Relaxed surfaces of HfO2 (Pbca)

Miller indices refer to the conventional cell with roughly a = 9.8 Å, b = 5.8 Å, c = 5.5 Å. A slab's termination, or an adsorbate's site, needn't be the most stable one. Unless it was free, the lattice is the bulk crystal's, which may come from another functional.

A (210) slab with F added as an adsorbate (FHf16O32, net moment 1 μB), relaxed in r2SCAN with the first 24 atoms held:
49
Lattice="5.525 0 0 0 15.1468 0 0 0 21.3033" pbc="T T F"
O 3.058 7.445 6.308
O 5.23 15.018 6.308
O 1.985 3.696 6.378
O 0.777 11.269 6.378
O 4.633 4.596 6.932
O 3.654 12.17 6.932
O 2.645 0.912 7.096
O 0.118 8.486 7.096
Hf 3.514 2.815 7.187
Hf 4.62 6.634 7.153
Hf 4.773 10.389 7.187
Hf 3.667 14.207 7.153
O 5.434 2.265 7.848
O 2.854 9.838 7.848
Hf 0.779 0.392 7.886
Hf 1.984 7.966 7.886
Hf 0.885 4.11 7.952
O 0.997 6.141 7.954
Hf 1.878 11.683 7.952
O 1.766 13.714 7.954
O 3.711 6.946 8.819
O 4.576 14.52 8.819
O 2.688 3.342 8.879
O 0.075 10.915 8.879
O 5.484 4.247 9.928
O 2.683 11.68 9.944
O 0.985 0.673 10.025
O 1.801 8.211 9.982
O 3.887 1.443 10.669
O 0.007 12.803 10.686
Hf 3.69 3.464 10.81
Hf 4.502 11.054 10.813
O 2.96 14.039 10.843
Hf 3.522 7.184 10.923
O 4.481 9.013 10.875
Hf 4.963 14.719 10.908
O 2.694 5.287 10.985
Hf 2.182 0.867 11.605
Hf 0.777 4.75 11.63
Hf 0.878 8.558 11.636
O 5.409 6.653 11.686
Hf 1.832 12.44 11.651
O 1.931 2.878 11.84
O 0.801 10.602 11.892
O 1.012 14.496 12.335
O 4.791 3.828 12.412
O 3.476 11.677 12.406
O 2.429 7.719 12.487
F 3.82 0.027 12.723
